Relaxed point defects in Ag2HgSnTeSe3 (P1)

Each is one defect in a periodic cell, named by the atoms that it adds and removes. Nearby atoms may have rearranged, and its site needn't be the most stable one. Unless it was free, the lattice is the bulk crystal's, which may come from another functional.

Sn in place of one Ag atom (Ag11Hg6Se18Sn7Te6, charge +3), loosely relaxed in r2SCAN+rVV10:
48
Lattice="-3.0594 -9.4413 -5.8814 3.0312 -9.5021 5.9901 -12.0947 -0.0201 -0.0428" pbc="T T T"
Se -10.466 -10.959 -4.619
Se -4.511 -11.027 -4.538
Te -13.427 -7.89 -4.366
Te -7.706 -7.567 -4.227
Hg -6.463 -9.776 -3.291
Hg -12.085 -10.008 -2.814
Sn -3.101 -6.249 -2.843
Ag -9.607 -6.049 -2.552
Ag -3.646 -12.404 -2.521
Ag -9.608 -12.341 -2.543
Se -4.504 -14.573 -1.464
Se -10.637 -14.484 -1.504
Se -10.529 -8.19 -1.519
Se -4.455 -8.058 -1.549
Se -1.492 -4.776 -1.457
Se -7.562 -11.18 -1.35
Se -7.602 -4.848 -1.385
Se -1.652 -11.256 -1.231
Ag -11.701 -6.289 -0.184
Sn -8.886 -15.644 -0.077
Ag -11.656 -12.59 -0.086
Ag -5.587 -12.625 -0.148
Ag -5.72 -6.287 -0.103
Sn -2.893 -15.864 0.031
Sn -8.901 -9.465 0.006
Sn -8.938 -3.139 -0.006
Sn -2.994 -3.13 0
Sn -2.804 -9.406 0.107
Se -7.35 -14.202 1.368
Se -7.42 -7.885 1.366
Se -1.366 -7.777 1.408
Se -1.409 -14.201 1.523
Te -4.702 -10.732 1.626
Te -10.764 -4.447 1.614
Te -10.729 -10.726 1.674
Te -4.7 -4.488 1.677
Hg -9.066 -12.675 2.529
Hg -9.272 -6.5 2.591
Hg -3.283 -6.555 2.769
Hg -3.361 -12.725 2.947
Ag -6.569 -9.296 3.394
Ag -0.465 -9.18 3.423
Se -1.488 -11.323 4.415
Se -7.56 -11.399 4.463
Se 1.596 -7.99 4.517
Se -4.573 -8.04 4.555
Ag -8.809 -9.55 5.801
Ag -2.6 -9.411 5.799

Sn in place of one Ag atom (Ag11Hg6Se18Sn7Te6, charge +1), loosely relaxed in r2SCAN+rVV10:
48
Lattice="-3.0594 -9.4413 -5.8814 3.0312 -9.5021 5.9901 -12.0947 -0.0201 -0.0428" pbc="T T T"
Se -10.548 -10.882 -4.557
Se -4.439 -10.935 -4.459
Te -7.67 -7.573 -4.312
Te -13.804 -7.487 -4.218
Hg -6.402 -9.69 -3.153
Hg -12.417 -9.614 -3.111
Ag -9.582 -12.367 -2.662
Ag -9.542 -6.045 -2.584
Ag -3.55 -12.409 -2.488
Sn -3.723 -5.778 -2.383
Se -10.489 -14.573 -1.62
Se -10.52 -8.194 -1.563
Se -4.556 -14.57 -1.547
Se -4.39 -8.383 -1.488
Se -7.572 -11.212 -1.364
Se -1.478 -11.22 -1.356
Se -7.552 -4.852 -1.351
Se -1.337 -4.745 -1.362
Ag -11.446 -12.574 -0.331
Ag -5.554 -12.614 -0.152
Sn -2.883 -15.783 -0.052
Ag -11.674 -6.407 -0.066
Ag -5.602 -6.448 -0.129
Sn -8.914 -9.475 -0.029
Sn -8.898 -3.111 -0.01
Sn -2.776 -3.104 0.04
Sn -8.943 -15.7 0.061
Sn -2.798 -9.589 0.112
Se -1.469 -13.977 1.084
Se -7.386 -14.16 1.384
Se -7.439 -7.895 1.352
Se -1.457 -7.866 1.44
Te -10.724 -10.792 1.609
Te -10.689 -4.464 1.627
Te -4.622 -4.502 1.579
Te -4.67 -10.818 1.729
Hg -9.125 -12.709 2.692
Hg -9.338 -6.594 2.664
Hg -3.31 -12.951 2.759
Hg -3.399 -6.628 2.815
Ag -0.548 -9.307 3.421
Ag -6.537 -9.249 3.391
Se -1.434 -11.496 4.444
Se -7.548 -11.332 4.52
Se 1.525 -8.074 4.515
Se -4.569 -8.072 4.679
Ag -2.522 -9.538 5.779
Ag -8.696 -9.419 5.883

Sn in place of one Ag atom (Ag11Hg6Se18Sn7Te6, charge +2, atomic moments summing to 0.7 μB), relaxed in r2SCAN+rVV10:
48
Lattice="-3.0594 -9.4413 -5.8814 3.0312 -9.5021 5.9901 -12.0947 -0.0201 -0.0428" pbc="T T T"
Se -10.487 -10.924 -4.581
Se -4.48 -10.955 -4.503
Te -7.694 -7.548 -4.274
Te -13.63 -7.658 -4.239
Hg -6.45 -9.725 -3.235
Hg -12.233 -9.789 -2.967
Ag -9.588 -12.374 -2.595
Ag -9.589 -6.046 -2.571
Sn -3.43 -6.036 -2.59
Ag -3.63 -12.407 -2.522
Se -4.549 -14.58 -1.535
Se -10.571 -14.532 -1.55
Se -4.456 -8.335 -1.493
Se -10.533 -8.178 -1.518
Se -7.568 -11.192 -1.36
Se -7.573 -4.879 -1.355
Se -1.381 -4.722 -1.411
Se -1.573 -11.259 -1.311
Ag -11.566 -12.578 -0.209
Ag -5.544 -12.606 -0.175
Ag -5.609 -6.389 -0.169
Ag -11.698 -6.318 -0.12
Sn -2.901 -15.804 -0.026
Sn -8.92 -15.671 0.011
Sn -8.895 -9.459 -0.009
Sn -8.898 -3.132 -0.001
Sn -2.871 -3.096 0.003
Sn -2.803 -9.54 0.129
Se -1.449 -14.064 1.273
Se -7.354 -14.172 1.367
Se -7.427 -7.868 1.358
Se -1.422 -7.832 1.414
Te -10.715 -10.755 1.636
Te -4.657 -4.495 1.592
Te -10.71 -4.446 1.635
Te -4.683 -10.807 1.708
Hg -9.066 -12.674 2.612
Hg -9.324 -6.561 2.65
Hg -3.371 -6.614 2.757
Hg -3.319 -12.875 2.868
Ag -6.569 -9.273 3.382
Ag -0.493 -9.249 3.408
Se -1.472 -11.4 4.427
Se -7.549 -11.358 4.518
Se 1.555 -8.039 4.535
Se -4.586 -8.053 4.618
Ag -2.562 -9.453 5.781
Ag -8.724 -9.458 5.865

Sn in place of one Hg atom (Ag12Hg5Se18Sn7Te6, charge +2), relaxed in r2SCAN+rVV10:
48
Lattice="-3.0594 -9.4413 -5.8814 3.0312 -9.5021 5.9901 -12.0947 -0.0201 -0.0428" pbc="T T T"
Se -10.554 -10.952 -4.482
Se -4.455 -10.965 -4.542
Te -13.683 -7.663 -4.266
Te -7.651 -7.553 -4.245
Hg -6.321 -9.69 -3.181
Sn -12.108 -9.541 -2.964
Ag -9.54 -5.998 -2.668
Ag -3.455 -12.36 -2.589
Ag -3.581 -6.049 -2.575
Ag -9.646 -12.483 -2.52
Se -10.615 -14.639 -1.488
Se -4.442 -14.487 -1.503
Se -4.52 -8.207 -1.544
Se -10.48 -8.141 -1.491
Se -7.59 -11.241 -1.423
Se -1.455 -11.041 -1.387
Se -7.575 -4.817 -1.377
Se -1.57 -4.831 -1.393
Ag -11.619 -12.636 -0.184
Ag -5.638 -12.631 -0.151
Ag -5.627 -6.292 -0.189
Ag -11.83 -6.303 -0.147
Sn -9.009 -3.142 -0.072
Sn -8.875 -15.76 0.005
Sn -2.845 -15.756 0.05
Sn -2.884 -3.136 0.022
Sn -8.864 -9.617 0.063
Sn -2.911 -9.351 0.067
Se -7.472 -7.857 1.263
Se -1.342 -14.153 1.364
Se -7.487 -14.111 1.37
Se -1.395 -7.838 1.449
Te -4.605 -10.845 1.65
Te -10.693 -4.525 1.621
Te -4.684 -4.494 1.644
Te -10.772 -10.8 1.665
Hg -9.345 -6.662 2.702
Hg -9.349 -12.855 2.796
Hg -3.178 -12.905 2.805
Hg -3.225 -6.475 2.829
Ag -6.467 -9.256 3.227
Ag -0.544 -9.286 3.46
Se -7.519 -11.335 4.367
Se -1.541 -11.393 4.529
Se -4.52 -8.062 4.551
Se 1.514 -8.072 4.588
Ag -8.661 -9.511 5.809
Ag -2.578 -9.42 5.837

Sn in place of one Hg atom (Ag12Hg5Se18Sn7Te6, charge +1, atomic moments summing to 0.7 μB), loosely relaxed in r2SCAN+rVV10:
48
Lattice="-3.0594 -9.4413 -5.8814 3.0312 -9.5021 5.9901 -12.0947 -0.0201 -0.0428" pbc="T T T"
Se -10.412 -11.03 -4.653
Se -4.453 -10.957 -4.547
Te -13.763 -7.566 -4.286
Te -7.66 -7.587 -4.292
Hg -6.317 -9.689 -3.157
Sn -12.134 -9.653 -3.022
Ag -9.571 -6.051 -2.695
Ag -3.489 -12.354 -2.577
Ag -9.648 -12.4 -2.548
Ag -3.603 -6.034 -2.538
Se -10.586 -14.578 -1.538
Se -4.459 -14.497 -1.492
Se -4.521 -8.214 -1.516
Se -10.513 -8.145 -1.477
Se -7.597 -11.204 -1.389
Se -7.561 -4.887 -1.443
Se -1.547 -4.852 -1.382
Se -1.558 -11.122 -1.253
Ag -11.609 -12.622 -0.189
Ag -5.616 -6.282 -0.169
Ag -5.649 -12.633 -0.136
Ag -11.789 -6.301 -0.109
Sn -8.91 -3.187 -0.097
Sn -2.838 -15.758 0.047
Sn -8.924 -15.739 0.019
Sn -8.871 -9.515 0.044
Sn -2.86 -3.141 0.007
Sn -2.94 -9.398 0.104
Se -7.434 -7.852 1.34
Se -1.358 -14.151 1.377
Se -7.497 -14.114 1.376
Se -1.427 -7.838 1.444
Te -10.734 -10.776 1.646
Te -10.658 -4.476 1.623
Te -4.662 -4.463 1.648
Te -4.688 -10.828 1.7
Hg -9.342 -6.621 2.706
Hg -3.219 -12.888 2.766
Hg -9.349 -12.838 2.804
Hg -3.255 -6.484 2.831
Ag -6.507 -9.256 3.343
Ag -0.525 -9.273 3.43
Se -7.519 -11.387 4.412
Se -1.476 -11.432 4.447
Se 1.526 -8.066 4.577
Se -4.528 -8.038 4.585
Ag -8.62 -9.501 5.816
Ag -2.534 -9.459 5.766
